Relaxed point defects in Na2BaHgSb2 (Pmc21)

Each is one defect in a periodic cell, named by the atoms that it adds and removes. Nearby atoms may have rearranged, and its site needn't be the most stable one. Unless it was free, the lattice is the bulk crystal's, which may come from another functional.

One interstitial Hg atom (Ba8Hg9Na16Sb16, charge +2), relaxed in r2SCAN+rVV10:
49
Lattice="0 9.0006 -8.4322 0 -9.0006 -8.4322 -9.7298 0 -8.4322" pbc="T T T"
Na -9.669 -1.515 -21.023
Sb -9.654 1.373 -19.892
Hg -7.212 2.884 -19.455
Na -2.372 -0.5 -18.392
Na -7.541 -0.674 -18.263
Ba -9.662 5.063 -17.965
Na -4.976 1.456 -17.232
Na -9.716 -7.527 -16.915
Sb -7.32 -5.684 -16.189
Sb -7.236 3.242 -16.133
Sb -2.541 3.02 -15.939
Sb -4.891 -1.331 -15.788
Sb -9.691 7.673 -15.743
Hg -2.411 -2.783 -15.165
Hg -7.317 6.213 -15.246
Hg -7.407 -2.769 -15.116
Hg -4.426 1.091 -14.381
Na -7.256 -8.362 -14.122
Na -7.601 0.628 -14.113
Na -1.593 0.645 -13.984
Ba -4.904 -4.953 -13.809
Ba -9.688 4.017 -13.782
Ba -4.951 4.25 -13.643
Na -4.841 -1.473 -12.585
Na -4.903 7.552 -12.628
Sb -2.429 -3.25 -11.982
Sb -7.279 -3.211 -11.934
Sb -2.421 5.808 -11.891
Sb -7.36 5.792 -11.81
Sb -4.861 -7.626 -11.725
Sb -9.664 1.363 -11.551
Sb -4.827 1.432 -11.521
Hg -2.398 -6.215 -11.36
Hg -7.287 2.931 -10.903
Hg -2.335 2.898 -10.893
Na -7.286 -0.606 -9.915
Na -2.351 -0.581 -9.909
Ba -0.124 -4.056 -9.496
Ba -4.773 -4.012 -9.524
Ba -4.837 5.106 -9.531
Na -4.876 1.522 -8.361
Na -0.009 1.538 -8.397
Sb -2.432 3.307 -7.762
Sb -0.083 -1.352 -7.344
Sb -4.864 -1.345 -7.342
Hg -2.484 -2.791 -6.587
Na -2.439 0.627 -5.746
Ba -0.012 -4.999 -5.274
Na -0.008 -1.476 -4.225

One interstitial Hg atom (Ba8Hg9Na16Sb16, charge +1, atomic moments summing to 0.5 μB), relaxed in r2SCAN+rVV10:
49
Lattice="0 9.0006 -8.4322 0 -9.0006 -8.4322 -9.7298 0 -8.4322" pbc="T T T"
Na -7.278 0.64 -22.543
Na -9.687 -1.507 -21.058
Sb -9.657 1.364 -19.96
Hg -7.215 2.866 -19.392
Na -2.386 -0.582 -18.381
Na -7.358 -0.584 -18.333
Ba -9.719 -3.927 -17.959
Ba -9.687 5.08 -17.956
Na -4.863 1.54 -17.12
Na -9.71 -7.478 -16.949
Sb -7.307 -5.727 -16.178
Sb -7.255 3.251 -16.149
Sb -4.911 -1.428 -15.841
Sb -9.719 7.695 -15.755
Hg -7.382 -2.81 -15.156
Hg -7.34 6.202 -15.161
Hg -2.424 -2.803 -15.134
Hg -4.627 0.978 -14.307
Na -7.692 0.635 -14.126
Na -1.724 0.731 -14.087
Ba -4.887 -4.985 -13.784
Ba -9.726 -4.987 -13.745
Ba -4.86 4.15 -13.731
Na -4.854 -1.499 -12.593
Na -4.867 7.534 -12.613
Sb -2.425 -3.24 -11.958
Sb -7.293 -3.222 -11.932
Sb -7.318 5.754 -11.916
Sb -2.412 5.778 -11.915
Sb -4.838 -7.631 -11.645
Sb -4.847 1.397 -11.386
Hg -2.402 -6.15 -11.003
Hg -7.323 2.854 -10.931
Hg -2.328 2.872 -10.939
Na -7.322 -0.57 -9.903
Na -2.377 -0.567 -9.894
Ba -4.849 4.995 -9.573
Ba -4.834 -3.918 -9.526
Na -0.001 1.547 -8.469
Na -4.865 1.498 -8.28
Sb -2.431 -5.731 -7.707
Sb -2.42 3.286 -7.748
Sb -4.887 -1.336 -7.281
Sb -0.028 -1.281 -7.332
Hg -2.441 -2.78 -6.764
Na -2.413 0.621 -5.693
Ba -0.01 3.973 -5.323
Na -0.016 -1.495 -4.224
Sb -0.004 1.337 -3.131

Sb in place of one Na atom (Ba8Hg8Na15Sb17, charge +2), loosely relaxed in r2SCAN+rVV10:
48
Lattice="0 9.0006 -8.4322 0 -9.0006 -8.4322 -9.7298 0 -8.4322" pbc="T T T"
Na -7.317 0.589 -22.518
Na -9.717 -1.526 -21.1
Sb -9.719 1.3 -19.977
Hg -7.272 2.821 -19.444
Na -7.277 -0.56 -18.373
Na -2.53 -0.625 -18.269
Ba -9.71 5.002 -17.938
Na -4.852 1.445 -16.938
Na -9.701 1.493 -16.896
Sb -7.352 -5.732 -16.137
Sb -7.24 3.24 -16.149
Sb -4.868 -1.361 -15.756
Sb -9.686 7.587 -15.717
Hg -2.438 -2.844 -15.225
Hg -7.304 6.033 -15.093
Hg -7.356 -2.686 -15.023
Na -7.109 0.576 -14.201
Na -2.414 0.503 -14.126
Ba -4.894 -5.003 -13.771
Ba -4.807 3.905 -13.747
Na -4.877 -1.51 -12.656
Na -4.888 7.476 -12.618
Sb -2.438 -3.252 -11.958
Sb -7.311 5.691 -11.965
Sb -7.319 -3.268 -11.931
Sb -2.447 5.719 -11.893
Sb -4.876 -7.667 -11.582
Sb -4.861 1.285 -11.502
Hg -2.525 -6.083 -11.103
Hg -7.199 2.838 -11.124
Hg -2.392 2.763 -10.884
Na -2.443 -0.555 -9.887
Na -7.272 -0.636 -9.849
Ba -4.865 -3.94 -9.539
Ba 0 -3.808 -9.535
Ba -4.873 5.021 -9.549
Na -4.915 1.44 -8.432
Sb -0.019 -7.424 -8.313
Sb -2.401 -5.796 -7.778
Sb -2.457 3.194 -7.753
Sb -4.928 -1.388 -7.275
Sb -0.036 -1.255 -7.21
Hg -2.466 -2.59 -6.44
Na -2.655 0.617 -5.736
Ba -0.042 -5.026 -5.251
Ba -0.044 3.851 -5.321
Na -0.018 -1.426 -4.111
Sb -0.046 1.396 -2.814

Sb in place of one Na atom (Ba8Hg8Na15Sb17, charge -2), loosely relaxed in r2SCAN+rVV10:
48
Lattice="0 9.0006 -8.4322 0 -9.0006 -8.4322 -9.7298 0 -8.4322" pbc="T T T"
Na -9.555 -1.293 -21.293
Hg -7.276 2.432 -20.089
Na -7.322 -0.538 -18.174
Ba -9.701 4.748 -18.029
Na -9.589 -7.548 -16.737
Na -4.838 1.432 -16.663
Sb -7.278 -5.34 -16.303
Sb -7.298 3.169 -15.992
Sb -4.867 -1.339 -15.585
Hg -7.347 6.16 -15.463
Hg -2.519 -2.992 -15.228
Hg -7.333 -2.669 -14.835
Sb -7.298 -7.563 -14.555
Na -2.41 0.536 -14.061
Na -7.273 0.701 -13.918
Ba -9.725 -5.186 -13.74
Ba -4.857 -5.164 -13.735
Ba -4.898 4.076 -13.709
Na -5.488 7.983 -13.047
Na -9.669 -1.527 -12.549
Na -4.907 -1.517 -12.532
Sb -2.43 5.784 -11.978
Sb -7.298 -3.361 -11.903
Sb -2.448 -3.253 -11.938
Sb -7.339 5.835 -11.841
Sb -9.602 1.34 -11.452
Sb -4.962 1.377 -11.476
Sb -4.636 -7.729 -11.27
Sb -0.239 1.269 -11.305
Hg -2.253 -6.159 -10.955
Hg -2.545 2.887 -10.97
Hg -7.27 2.974 -10.956
Na -2.576 -0.588 -9.882
Na -2.315 8.405 -9.887
Na -7.299 -0.732 -9.75
Ba -4.876 -4.275 -9.595
Ba -4.772 5.236 -9.56
Ba -0.078 -3.792 -9.517
Na -5.023 1.433 -8.312
Na -0.036 1.438 -8.26
Sb -2.366 -5.834 -7.676
Sb -2.507 3.143 -7.708
Sb -4.72 -1.56 -7.473
Sb -0.165 7.477 -7.46
Sb -0.034 -1.335 -7.173
Hg -2.382 -3.02 -6.733
Na -2.541 0.418 -5.644
Ba -0.032 4.004 -5.279

Sb in place of one Na atom (Ba8Hg8Na15Sb17, charge +1, atomic moments summing to 0.4 μB), relaxed in r2SCAN+rVV10:
48
Lattice="0 9.0006 -8.4322 0 -9.0006 -8.4322 -9.7298 0 -8.4322" pbc="T T T"
Na -7.341 0.617 -22.569
Na -9.714 -1.497 -21.053
Sb -9.7 1.329 -19.969
Hg -7.253 2.85 -19.442
Na -2.586 -0.654 -18.271
Na -7.286 -0.569 -18.337
Ba -9.725 -3.898 -17.952
Ba -9.697 5.021 -17.948
Na -9.693 1.499 -16.889
Na -4.831 1.506 -16.912
Sb -7.359 -5.74 -16.159
Sb -7.247 3.266 -16.123
Sb -4.838 -1.319 -15.771
Sb -9.72 -1.262 -15.659
Sb -9.634 7.57 -15.68
Hg -7.308 -2.796 -15.184
Hg -2.437 -2.837 -15.206
Hg -7.237 6.047 -15.036
Na -7.146 0.54 -14.221
Na -2.438 0.543 -14.171
Ba -4.895 -5.008 -13.763
Ba -4.826 3.923 -13.699
Na -4.877 -1.5 -12.674
Na -4.883 7.481 -12.623
Sb -2.433 -3.23 -11.957
Sb -7.314 -3.251 -11.931
Sb -7.314 5.711 -11.937
Sb -2.436 5.735 -11.898
Sb -4.871 -7.664 -11.555
Sb -4.857 1.292 -11.482
Hg -2.52 -6.073 -11.069
Hg -7.218 2.836 -11.001
Hg -2.388 2.793 -10.912
Na -2.428 -0.551 -9.882
Na -7.279 -0.6 -9.813
Ba -4.878 -3.891 -9.517
Ba -4.856 5.029 -9.533
Sb -0.31 -7.681 -8.382
Na -4.901 1.469 -8.416
Sb -2.454 -5.666 -7.717
Sb -2.431 3.211 -7.725
Sb -4.922 -1.34 -7.253
Hg -2.456 -2.749 -6.654
Na -2.588 0.547 -5.737
Ba -0.024 -5.026 -5.289
Ba -0.022 3.88 -5.287
Na -0.015 -1.448 -4.15
Sb -0.048 1.376 -2.865

Sb in place of one Na atom (Ba8Hg8Na15Sb17, charge -1, atomic moments summing to 0.4 μB), relaxed in r2SCAN+rVV10:
48
Lattice="0 9.0006 -8.4322 0 -9.0006 -8.4322 -9.7298 0 -8.4322" pbc="T T T"
Na -9.567 -1.339 -21.238
Hg -7.274 2.572 -19.995
Na -2.344 -0.608 -18.316
Na -7.314 -0.554 -18.236
Ba -9.701 4.813 -18.01
Na -9.661 -7.559 -16.767
Na -4.85 1.442 -16.711
Sb -7.294 -5.487 -16.276
Sb -7.308 3.186 -16.014
Sb -4.89 -1.348 -15.623
Hg -7.355 6.151 -15.374
Hg -2.51 -2.947 -15.255
Hg -7.342 -2.721 -14.902
Sb -7.32 -7.623 -14.458
Na -2.408 0.556 -14.062
Na -7.282 0.676 -13.961
Ba -4.844 -5.095 -13.722
Ba -4.91 4.026 -13.713
Na -5.121 7.692 -12.818
Na -9.694 -1.511 -12.583
Na -4.889 -1.515 -12.56
Sb -2.467 5.804 -11.961
Sb -7.307 -3.336 -11.92
Sb -2.437 -3.251 -11.918
Sb -7.333 5.789 -11.853
Sb -9.651 1.333 -11.46
Sb -4.932 1.354 -11.49
Sb -0.196 1.304 -11.372
Sb -4.679 -7.701 -11.334
Hg -7.276 2.921 -11.025
Hg -2.525 2.878 -10.954
Hg -2.298 -6.153 -10.943
Na -2.541 -0.6 -9.864
Na -7.334 -0.7 -9.75
Ba -4.895 -4.195 -9.559
Ba -4.813 5.159 -9.556
Ba -0.05 -3.848 -9.524
Na -4.995 1.429 -8.377
Na -0.014 1.443 -8.312
Sb -2.384 -5.788 -7.675
Sb -2.509 3.148 -7.727
Sb -4.811 -1.476 -7.423
Sb -0.139 7.509 -7.412
Sb -0.029 -1.345 -7.22
Hg -2.438 -2.934 -6.745
Na -2.466 0.498 -5.654
Ba -0.039 -5.098 -5.28
Ba -0.032 3.988 -5.288

Sb in place of one Ba atom (Ba7Hg8Na16Sb17, charge +1), loosely relaxed in r2SCAN+rVV10:
48
Lattice="0 9.0006 -8.4322 0 -9.0006 -8.4322 -9.7298 0 -8.4322" pbc="T T T"
Na -7.36 0.65 -22.586
Na -9.715 -1.403 -21.016
Hg -7.212 2.823 -19.385
Na -6.987 -0.67 -18.221
Ba -9.693 5.018 -18.001
Ba -9.721 -3.946 -17.899
Na -9.703 1.51 -17.081
Na -9.727 -7.493 -16.789
Na -4.691 1.478 -16.76
Sb -7.245 3.205 -16.202
Sb -7.338 -5.68 -16.111
Sb -4.876 -1.355 -15.717
Hg -2.472 -2.835 -15.205
Hg -7.354 6.139 -15.218
Hg -7.414 -2.871 -15.086
Na -7.311 0.548 -14.188
Na -2.445 0.588 -14.057
Ba -9.67 3.966 -13.77
Ba -4.909 -5.066 -13.742
Ba -4.932 3.929 -13.686
Na -9.706 -1.578 -12.737
Na -4.893 -1.533 -12.659
Na -4.807 7.526 -12.726
Sb -7.305 -3.304 -11.952
Sb -2.416 -3.279 -11.951
Sb -2.382 5.619 -12.014
Sb -0.028 1.721 -11.897
Sb -7.281 5.789 -11.916
Sb -9.661 1.311 -11.497
Sb -4.914 1.292 -11.512
Sb -4.774 -7.679 -11.438
Hg -2.323 -6.194 -11.259
Hg -7.265 2.886 -10.835
Hg -2.511 2.66 -10.721
Na -7.328 -0.641 -9.917
Na -2.288 8.398 -9.91
Na -2.721 -0.703 -9.822
Ba -4.818 -4.033 -9.533
Ba -4.832 5.068 -9.508
Na -4.942 1.52 -8.412
Sb -2.408 3.221 -7.707
Sb -2.283 -5.653 -7.405
Sb -4.977 -1.319 -7.355
Sb -0.012 -1.254 -7.377
Sb -0.035 7.636 -7.287
Hg -2.519 -2.666 -6.866
Na -2.312 0.592 -5.738
Sb -0.409 -4.962 -5.211

Sb in place of one Ba atom (Ba7Hg8Na16Sb17, charge -1), loosely relaxed in r2SCAN+rVV10:
48
Lattice="0 9.0006 -8.4322 0 -9.0006 -8.4322 -9.7298 0 -8.4322" pbc="T T T"
Na -7.377 0.76 -22.541
Na -9.687 -1.407 -21.049
Hg -7.239 2.849 -19.412
Na -7.125 -0.665 -18.277
Na -2.333 -0.525 -18.311
Ba -9.693 5.043 -18.032
Ba -9.683 -3.982 -17.9
Na -4.876 1.477 -16.865
Na -9.697 1.558 -16.942
Na -9.669 -7.491 -16.819
Sb -7.271 -5.743 -16.139
Sb -7.267 3.273 -16.11
Sb -9.663 -1.248 -15.862
Sb -4.951 -1.327 -15.7
Sb -9.697 7.657 -15.74
Hg -7.299 6.139 -15.141
Hg -2.467 -2.661 -15.032
Hg -7.547 -3.036 -14.936
Na -7.332 0.573 -14.117
Na -2.435 0.675 -14.135
Ba -4.887 -5.032 -13.731
Ba -4.763 3.947 -13.724
Ba -9.703 3.983 -13.712
Sb -1.032 3.755 -13.494
Na -4.877 7.528 -12.752
Na -4.85 -1.49 -12.657
Sb -2.396 -3.209 -11.958
Sb -7.267 -3.248 -11.936
Sb -7.266 5.749 -11.921
Sb -2.497 5.771 -11.885
Sb -0.056 1.612 -11.685
Sb -9.669 1.278 -11.566
Sb -4.836 -7.697 -11.53
Sb -4.881 1.308 -11.509
Hg -2.342 -6.194 -10.879
Hg -7.267 2.823 -10.844
Hg -2.548 2.667 -10.581
Na -7.319 -0.603 -9.939
Na -2.498 -0.632 -9.93
Ba -4.843 -3.996 -9.558
Ba -4.869 5.097 -9.444
Na -4.848 1.511 -8.397
Sb -2.39 -5.762 -7.803
Sb -2.389 3.294 -7.649
Sb -4.909 -1.329 -7.372
Hg -2.423 -2.686 -7.004
Na -2.33 0.598 -5.661
Na -0.021 -1.737 -4.387

Sb in place of one Ba atom (Ba7Hg8Na16Sb17, charge -3), loosely relaxed in r2SCAN+rVV10:
48
Lattice="0 9.0006 -8.4322 0 -9.0006 -8.4322 -9.7298 0 -8.4322" pbc="T T T"
Na -7.794 1.117 -22.352
Na -9.661 -1.47 -20.967
Sb -9.718 1.4 -19.818
Hg -7.31 2.92 -19.407
Na -7.472 -0.788 -18.274
Na -2.605 -0.493 -17.997
Na -9.605 -7.591 -16.91
Na -5.383 1.242 -16.838
Na -9.686 1.632 -16.779
Sb -2.693 2.449 -16.628
Sb -7.187 -5.805 -16.215
Sb -7.318 3.402 -16.067
Sb -9.551 -1.2 -15.831
Sb -4.986 -1.488 -15.591
Sb -9.7 7.679 -15.632
Hg -7.29 6.259 -15.058
Hg -7.499 -3.086 -14.991
Hg -2.448 -2.8 -15.04
Na -2.38 0.569 -14.101
Na -7.29 0.629 -14.009
Ba -4.737 4.094 -13.883
Ba -4.893 -5.026 -13.71
Ba -9.665 3.999 -13.631
Na -9.649 -1.741 -12.812
Na -5.036 7.625 -12.699
Na -4.803 -1.43 -12.514
Sb -7.242 -3.247 -11.85
Sb -2.37 -3.243 -11.836
Hg -2.128 3.196 -11.795
Sb -7.271 5.698 -11.813
Sb -2.503 6.168 -11.745
Sb -9.514 1.218 -11.605
Sb -4.931 -7.638 -11.477
Sb -4.605 1.499 -11.518
Hg -2.284 -6.311 -11.148
Hg -7.14 2.809 -10.947
Na -7.241 -0.641 -9.832
Na -2.291 -0.556 -9.834
Ba -0.06 5.061 -9.562
Ba -4.762 -4.078 -9.501
Ba -4.715 4.974 -9.51
Ba -0.047 -4.103 -9.301
Na -4.716 1.509 -8.385
Sb -2.356 3.309 -7.502
Sb -4.824 -1.343 -7.352
Hg -2.337 -2.582 -6.583
Sb -1.298 -5.196 -6.188
Na -2.293 0.625 -5.531

Sb in place of one Ba atom (Ba7Hg8Na16Sb17, charge -2, atomic moments summing to 0.4 μB), loosely relaxed in r2SCAN+rVV10:
48
Lattice="0 9.0006 -8.4322 0 -9.0006 -8.4322 -9.7298 0 -8.4322" pbc="T T T"
Na -7.822 1.099 -22.347
Na -9.664 -1.481 -21.001
Sb -9.699 1.356 -19.799
Hg -7.297 2.891 -19.434
Na -7.445 -0.756 -18.27
Na -2.562 -0.458 -18.037
Na -9.596 -7.6 -16.916
Na -5.312 1.26 -16.819
Na -9.685 1.627 -16.773
Sb -2.636 2.553 -16.546
Sb -7.253 -5.782 -16.159
Sb -7.298 3.383 -16.077
Sb -9.516 -1.178 -15.811
Sb -9.689 7.661 -15.663
Sb -4.96 -1.479 -15.617
Hg -2.446 -2.814 -15.085
Hg -7.276 6.24 -15.111
Hg -7.485 -3.044 -14.96
Na -2.392 0.536 -14.128
Na -7.278 0.653 -13.995
Ba -4.749 4.103 -13.862
Ba -4.886 -5.027 -13.708
Ba -9.671 4.01 -13.66
Na -9.66 -1.698 -12.781
Na -5.037 7.637 -12.703
Na -4.824 -1.437 -12.54
Sb -7.263 -3.263 -11.867
Sb -2.378 -3.23 -11.857
Sb -7.285 5.709 -11.818
Sb -2.51 6.039 -11.817
Hg -2.187 3.053 -11.693
Sb -9.576 1.237 -11.587
Sb -4.881 -7.636 -11.454
Sb -4.695 1.472 -11.519
Hg -2.292 -6.239 -11.137
Hg -7.197 2.833 -10.957
Na -7.278 -0.672 -9.833
Na -2.306 -0.541 -9.837
Ba -0.049 5.026 -9.57
Ba -4.787 -4.066 -9.531
Ba -4.757 4.97 -9.505
Ba -0.039 -4.044 -9.322
Na -4.77 1.482 -8.371
Sb -2.38 3.292 -7.534
Sb -4.759 -1.386 -7.345
Hg -2.252 -2.546 -6.59
Sb -1.179 -5.182 -6.095
Na -2.329 0.665 -5.529

Sb in place of one Hg atom (Ba8Hg7Na16Sb17, charge +3), relaxed in r2SCAN+rVV10:
48
Lattice="0 9.0006 -8.4322 0 -9.0006 -8.4322 -9.7298 0 -8.4322" pbc="T T T"
Na -7.292 0.622 -22.595
Na -9.708 -1.5 -21.028
Sb -9.568 1.402 -19.923
Sb -7.272 2.917 -19.132
Na -2.357 -0.593 -18.276
Na -7.313 -0.742 -18.242
Na -4.868 1.459 -16.806
Sb -7.29 -5.794 -16.233
Sb -7.297 3.32 -16.219
Sb -9.706 -1.381 -15.729
Sb -4.924 -1.38 -15.728
Sb -0.061 -1.254 -15.643
Hg -7.333 -2.922 -15.484
Hg -2.481 -2.823 -15.157
Hg -7.341 6.358 -15.026
Na -7.297 0.515 -14.154
Na -2.562 0.548 -14.208
Ba -4.866 -5.055 -13.845
Ba -4.849 3.959 -13.766
Na -4.87 -1.522 -12.652
Na -4.898 7.508 -12.602
Sb -2.463 -3.277 -11.977
Sb -7.307 5.67 -11.996
Sb -2.432 5.727 -11.978
Sb -7.294 -3.427 -11.874
Sb -4.8 1.318 -11.567
Sb -4.989 -7.591 -11.467
Hg -7.257 2.781 -10.98
Hg -2.415 -6.149 -10.893
Hg -2.364 2.88 -10.909
Na -2.533 -0.597 -9.861
Na -7.297 -0.516 -9.775
Ba -0.001 -3.978 -9.578
Ba -4.84 5.029 -9.575
Ba -4.752 -3.797 -9.452
Ba -0.082 5.216 -9.45
Na -0.031 -7.5 -8.475
Na -4.823 1.505 -8.481
Na -0.007 1.461 -8.39
Sb -2.452 -5.748 -7.771
Sb -2.398 3.265 -7.766
Sb -4.847 -1.252 -7.212
Hg -2.463 -2.812 -6.739
Na -2.284 0.543 -5.775
Ba -0.036 -5.048 -5.413
Ba -0.047 3.943 -5.321
Na -0.001 -1.543 -4.224
Sb -0.039 1.283 -3.123

Na in place of one Sb atom (Ba8Hg8Na17Sb15, charge +2), relaxed in r2SCAN+rVV10:
48
Lattice="0 9.0006 -8.4322 0 -9.0006 -8.4322 -9.7298 0 -8.4322" pbc="T T T"
Sb -9.706 -1.228 -23.975
Na -9.691 -1.723 -21.057
Hg -7.654 2.587 -19.562
Na -2.451 -0.489 -18.402
Na -7.074 -0.642 -18.223
Ba -9.715 -4.01 -17.993
Ba -9.619 5.239 -17.917
Na -9.682 -7.525 -16.865
Na -4.898 1.522 -16.92
Na -9.692 1.561 -16.638
Sb -7.252 -5.73 -16.172
Sb -7.307 3.27 -16.114
Sb -4.876 -1.269 -15.695
Hg -2.436 -2.77 -15.079
Hg -7.334 -2.738 -15.134
Hg -7.355 6.129 -15.074
Na -2.671 0.545 -14.383
Na -7.058 -8.432 -14.22
Na -7.238 0.593 -14.076
Ba -9.7 -4.975 -13.812
Ba -4.881 -5.041 -13.752
Ba -4.841 3.929 -13.755
Na -9.714 -1.439 -12.748
Na -4.855 7.464 -12.717
Na -4.812 -1.485 -12.63
Sb -7.302 -3.181 -12.03
Sb -2.443 -3.306 -11.933
Sb -7.253 5.698 -11.93
Sb -2.386 5.781 -11.945
Sb -4.874 -7.718 -11.557
Sb -9.636 1.274 -11.484
Sb -4.611 1.341 -11.512
Na -0.541 1.192 -11.397
Hg -2.392 -6.269 -10.969
Hg -7.194 2.812 -10.864
Hg -2.635 3.189 -10.73
Na -7.176 -0.521 -10.002
Na -2.812 -0.945 -9.668
Ba -4.947 -4.084 -9.595
Ba -4.914 5.221 -9.468
Na -4.81 1.526 -8.444
Sb -2.396 3.342 -7.781
Sb -2.411 -5.758 -7.747
Sb -4.943 -1.389 -7.368
Sb -0.06 -1.324 -7.436
Hg -2.524 -2.86 -6.872
Na -2.534 0.552 -5.678
Ba -0.002 3.883 -5.265

Na in place of one Sb atom (Ba8Hg8Na17Sb15, charge +4), loosely relaxed in r2SCAN+rVV10:
48
Lattice="0 9.0006 -8.4322 0 -9.0006 -8.4322 -9.7298 0 -8.4322" pbc="T T T"
Hg -7.082 2.967 -19.315
Na -2.486 -0.49 -18.518
Na -7.015 -0.808 -18.197
Na -4.905 1.464 -17.001
Sb -7.29 -5.812 -16.289
Sb -7.424 3.168 -16.325
Sb -4.943 -1.368 -15.75
Sb -0.035 -1.193 -15.551
Hg -7.414 -2.902 -15.292
Hg -2.499 -2.72 -15.156
Hg -7.327 6.304 -15.209
Na -6.99 -8.465 -14.378
Na -2.75 0.542 -14.369
Na -6.84 0.601 -14.106
Ba -4.877 -5.051 -13.881
Ba -4.909 3.957 -13.889
Na -4.892 -1.563 -12.657
Na -4.87 7.411 -12.722
Na -0.019 -1.372 -12.475
Sb -7.364 -3.374 -12.07
Sb -2.392 5.67 -12.075
Sb -2.497 -3.273 -12.007
Sb -7.279 5.753 -11.995
Sb -4.757 1.329 -11.67
Sb -4.949 -7.755 -11.634
Hg -2.42 -6.174 -11.055
Hg -7.249 2.863 -11.034
Hg -2.632 3.031 -10.86
Na -7.257 -0.471 -10.077
Na -2.757 -0.812 -9.789
Ba -0.012 -4.052 -9.639
Ba -4.84 -3.937 -9.562
Ba -4.878 5.112 -9.552
Na -0.028 1.536 -9.483
Ba -0.003 5.337 -9.51
Na -0.009 -7.566 -8.65
Na -4.826 1.497 -8.593
Sb -2.445 -5.811 -7.853
Sb -2.324 3.192 -7.877
Sb -0.028 -1.361 -7.631
Sb -4.83 -1.364 -7.379
Hg -2.425 -2.912 -6.868
Na -0.02 1.347 -6.527
Na -2.891 0.564 -5.675
Ba -0.034 -5.284 -5.407
Ba -0.021 4.253 -5.335
Na -0.001 -1.54 -4.485
Sb -0.005 1.333 -3.327

Na in place of one Sb atom (Ba8Hg8Na17Sb15, charge -2), relaxed in r2SCAN+rVV10:
48
Lattice="0 9.0006 -8.4322 0 -9.0006 -8.4322 -9.7298 0 -8.4322" pbc="T T T"
Na -7.172 0.4 -22.559
Sb -7.53 -2.264 -20.557
Hg -7.547 2.526 -19.485
Na -9.33 0.111 -19.309
Na -6.538 -0.584 -18.196
Ba -9.5 -3.922 -18.023
Na -4.84 1.588 -16.679
Sb -7.33 -5.786 -15.995
Sb -7.342 3.36 -16.018
Sb -9.718 -1.214 -15.948
Sb -4.927 -1.432 -15.752
Hg -2.51 -2.878 -15.326
Hg -7.48 6.351 -15.232
Hg -7.433 -2.874 -15.03
Na -2.863 0.687 -14.26
Na -7.268 0.671 -13.927
Ba -4.909 -5.076 -13.668
Ba -9.696 4.029 -13.559
Ba -5.049 4.183 -13.616
Na -0.526 -1.523 -13.13
Na -4.872 -1.542 -12.661
Na -4.694 7.755 -12.709
Sb -7.373 -3.21 -11.974
Sb -2.448 5.769 -11.993
Sb -2.469 -3.315 -11.791
Sb -4.704 1.299 -11.627
Sb -4.711 -7.539 -11.33
Hg -7.282 2.943 -11.14
Hg -1.984 2.225 -10.93
Hg -2.294 -6.163 -10.776
Na -7.349 -0.498 -10.149
Na -2.358 8.439 -10.112
Na -2.843 -0.819 -9.797
Ba -4.927 4.884 -9.66
Ba -0.04 5 -9.579
Ba -4.966 -4.058 -9.526
Na -0.045 -7.378 -8.537
Na -4.912 1.509 -8.5
Na -0.038 1.687 -8.28
Sb -2.421 -5.598 -7.629
Sb -2.467 3.307 -7.609
Sb -0.196 7.782 -7.569
Sb -4.889 -1.324 -7.392
Hg -2.419 -2.761 -6.646
Na -2.314 0.72 -5.561
Ba -0.049 -5.326 -5.078
Na -0.066 -1.547 -4.422
Sb -0.02 1.207 -3.185

Na in place of one Sb atom (Ba8Hg8Na17Sb15, charge -4), relaxed in r2SCAN+rVV10:
48
Lattice="0 9.0006 -8.4322 0 -9.0006 -8.4322 -9.7298 0 -8.4322" pbc="T T T"
Na -7.129 0.416 -22.505
Sb -7.529 -2.332 -20.524
Hg -7.593 2.648 -19.661
Na -9.245 0.267 -19.237
Na -2.41 -0.565 -18.391
Na -6.569 -0.679 -18.183
Ba -9.719 5.107 -17.954
Ba -9.618 -3.884 -17.895
Na -5.038 1.49 -16.756
Na -9.727 1.859 -16.662
Sb -9.159 -0.916 -16.291
Sb -7.377 -5.814 -15.963
Sb -7.324 3.465 -15.961
Sb -0.144 -1.19 -15.85
Sb -4.902 -1.496 -15.714
Hg -2.464 -2.829 -15.197
Hg -7.415 -2.915 -15.092
Hg -7.401 6.37 -15.123
Na -2.848 0.544 -14.371
Na -7.275 0.673 -14.032
Ba -4.938 -5.019 -13.663
Ba -4.859 4.182 -13.694
Ba -0.213 3.706 -13.575
Ba -9.672 4.059 -13.499
Na -0.532 -1.441 -12.954
Na -4.658 7.667 -12.73
Na -4.864 -1.51 -12.614
Sb -7.409 -3.148 -12.006
Sb -2.483 -3.333 -11.774
Sb -2.462 5.7 -11.74
Sb -4.67 1.335 -11.628
Sb -4.824 -7.563 -11.429
Hg -7.316 2.949 -11.167
Hg -2.332 -6.304 -10.856
Hg -1.959 2.344 -10.874
Na -7.236 -0.464 -10.151
Na -2.721 -0.776 -9.704
Ba -4.992 4.867 -9.649
Ba -4.952 -4.055 -9.53
Na -0.006 -7.455 -8.63
Na -4.89 1.52 -8.469
Sb -2.502 -5.96 -7.769
Sb -2.462 3.348 -7.537
Sb -4.9 -1.306 -7.424
Hg -2.144 -2.794 -6.74
Na -2.415 0.765 -5.574
Na -0.149 -1.61 -4.689
Sb -0.035 1.096 -3.276
